Relaxed surfaces of Nb2O3 (C2/c)

Miller indices refer to the conventional cell with roughly a = 9.4 Å, b = 5.3 Å, c = 5.3 Å, beta = 116.8°. A slab's termination, or an adsorbate's site, needn't be the most stable one. Unless it was free, the lattice is the bulk crystal's, which may come from another functional.

A (100) slab (12 Nb and 18 O atoms), relaxed in r2SCAN:
30
Lattice="5.1789 0 0 0 5.2361 0 0 0 26.1144" pbc="T T F"
O 3.155 0.679 7.411
O 0.566 4.557 7.411
Nb 4.995 1.018 8.203
Nb 2.406 4.218 8.203
O 1.295 2.341 8.846
O 3.884 2.895 8.846
Nb 2.787 1.114 9.575
Nb 0.198 4.122 9.575
O 4.713 0.722 10.394
O 2.123 4.515 10.394
O 2.597 1.91 11.558
O 0.008 3.326 11.558
Nb 4.52 1.522 12.361
Nb 1.931 3.714 12.361
O 0.819 0.265 13.057
O 3.408 4.971 13.057
Nb 2.296 1.522 13.753
Nb 4.886 3.714 13.753
O 4.219 1.91 14.557
O 1.63 3.326 14.557
O 2.104 0.722 15.72
O 4.693 4.515 15.72
Nb 4.029 1.114 16.539
Nb 1.44 4.122 16.539
O 0.343 2.341 17.269
O 2.932 2.895 17.269
Nb 1.821 1.018 17.911
Nb 4.411 4.218 17.911
O 3.662 0.679 18.704
O 1.072 4.557 18.704

A (31-1) slab (16 Nb and 24 O atoms), relaxed in r2SCAN:
40
Lattice="5.7968 0 0 -0.3738 7.3551 0 0 0 25.0372" pbc="T T F"
O 2.112 4.312 7.424
O 0.255 1.895 7.704
O 3.822 6.572 7.777
Nb 4.532 1.039 8.325
Nb 2.111 2.615 8.535
Nb 3.933 4.477 8.584
Nb 1.872 5.878 8.744
O 2.42 0.494 9.289
O 0.071 5.013 9.375
O 4.023 2.65 9.645
O 5.396 0.461 10.068
O 3.373 5.496 10.308
O 1.326 2.619 10.411
Nb 1.597 4.593 10.992
Nb 1.598 0.618 11.187
Nb 5.241 6.042 11.179
Nb 5.203 2.067 11.4
O 5.499 4.024 11.973
O 3.458 1.156 12.095
O 1.349 6.215 12.336
O 2.723 3.967 12.701
O 0.987 1.67 12.943
O 4.369 6.158 13.065
Nb 5.038 0.76 13.638
Nb 2.847 2.209 13.85
Nb 4.627 4.139 13.858
Nb 2.474 5.589 14.046
O 3.119 0.208 14.626
O 0.698 4.686 14.73
O 4.845 2.365 14.97
O 0.422 0.177 15.392
O 2.025 2.333 15.749
O 4 5.169 15.662
Nb 2.199 4.304 16.293
Nb 2.334 0.212 16.503
Nb 0.138 5.705 16.453
Nb -0.087 1.787 16.713
O 4.19 0.931 17.334
O 0.25 3.61 17.261
O 1.959 5.87 17.614

A (201) slab (20 Nb and 30 O atoms), relaxed in r2SCAN:
50
Lattice="5.2361 0 0 -2.618 8.3983 0 0 0 27.1074" pbc="T T F"
O 0.966 3.315 6.448
O 2.37 5.721 7.694
Nb 1.055 4.228 7.888
O 3.318 0.861 8.096
Nb 1.029 7.327 8.078
O -0.744 4.185 8.673
Nb -1.236 6.134 8.892
Nb 1.61 0.941 9.147
O 1.874 3.112 9.335
O -2.378 7.765 9.255
O 0.629 6.386 9.934
Nb 3.758 0.157 10.299
O -0.221 1.728 10.309
Nb 3.727 3.34 10.5
O 3.346 5.421 10.745
O 1.893 0.284 11.232
Nb 1.521 2.33 11.463
O 0.261 3.939 11.63
Nb 1.498 5.599 11.78
O 1.868 7.675 12.05
O 3.341 2.505 12.518
Nb 3.703 4.587 12.777
O -0.272 6.208 12.913
Nb -1.522 7.85 13.058
O 0.739 1.537 13.295
O 1.88 4.747 13.812
Nb 1.522 6.832 14.05
O 2.89 0.076 14.194
Nb 4.151 1.697 14.331
O -0.723 3.778 14.589
O -1.868 7.007 15.058
Nb 1.12 0.685 15.327
O 2.357 2.344 15.477
Nb 1.097 3.953 15.644
O 0.725 6 15.875
O 4.508 0.862 16.362
Nb 4.127 2.943 16.607
O 2.839 4.555 16.799
Nb -1.139 6.126 16.808
O -0.629 8.296 17.173
O 0.744 3.172 17.772
O 2.378 6.917 17.853
Nb 1.008 5.342 17.96
Nb 3.854 0.15 18.215
O 3.362 2.099 18.434
O -0.7 5.423 19.011
Nb -1.029 7.355 19.029
Nb 1.563 2.056 19.219
O 0.249 0.563 19.414
O 1.652 2.969 20.66

A (310) slab (20 Nb and 30 O atoms), relaxed in r2SCAN:
50
Lattice="5.1789 0 0 -2.1135 8.8904 0 0 0 27.9097" pbc="T T F"
O 0.704 4.541 7.513
O 3.94 2.752 7.926
Nb 2.621 4.203 7.943
O 3.319 5.995 7.961
Nb -0.068 5.865 8.988
Nb 0.08 3.351 9.199
O 2.046 3.23 9.803
O 2.637 0.43 9.883
Nb 2.822 5.357 10.173
O 1.331 6.754 10.168
O -1.276 7.22 10.363
Nb 2.352 8.65 10.437
O -0.05 1.727 10.521
O -0.451 4.579 10.733
Nb 1.948 1.663 11.343
Nb 0.171 7.982 11.607
O 2.595 5.05 12.272
O 2.12 7.915 12.497
Nb 4.903 1.027 12.633
O 3.389 2.445 12.588
O 0.812 2.922 12.832
Nb -0.667 4.345 12.843
O 0.004 6.32 12.966
O 1.632 0.301 13.162
Nb 1.935 6.279 13.86
Nb 2.292 3.695 14.049
O 4.708 0.782 14.747
O 4.223 3.654 14.944
Nb -0.285 5.629 15.066
O 3.416 7.051 15.078
Nb 1.438 0.056 15.277
O 0.838 7.528 15.322
O 2.107 2.059 15.413
O 1.632 4.923 15.638
Nb 4.056 1.992 16.303
Nb 2.279 8.311 16.566
O -0.501 5.395 17.177
O -0.902 8.247 17.389
Nb 1.875 1.324 17.472
O 0.324 2.754 17.546
O 2.896 3.22 17.742
Nb 1.405 4.616 17.737
O 3.704 0.653 18.027
O 2.181 6.744 18.107
Nb -1.032 6.623 18.711
Nb -0.883 4.109 18.922
O 0.908 3.979 19.949
Nb 1.606 5.771 19.966
O 0.287 7.222 19.983
O 3.523 5.433 20.397
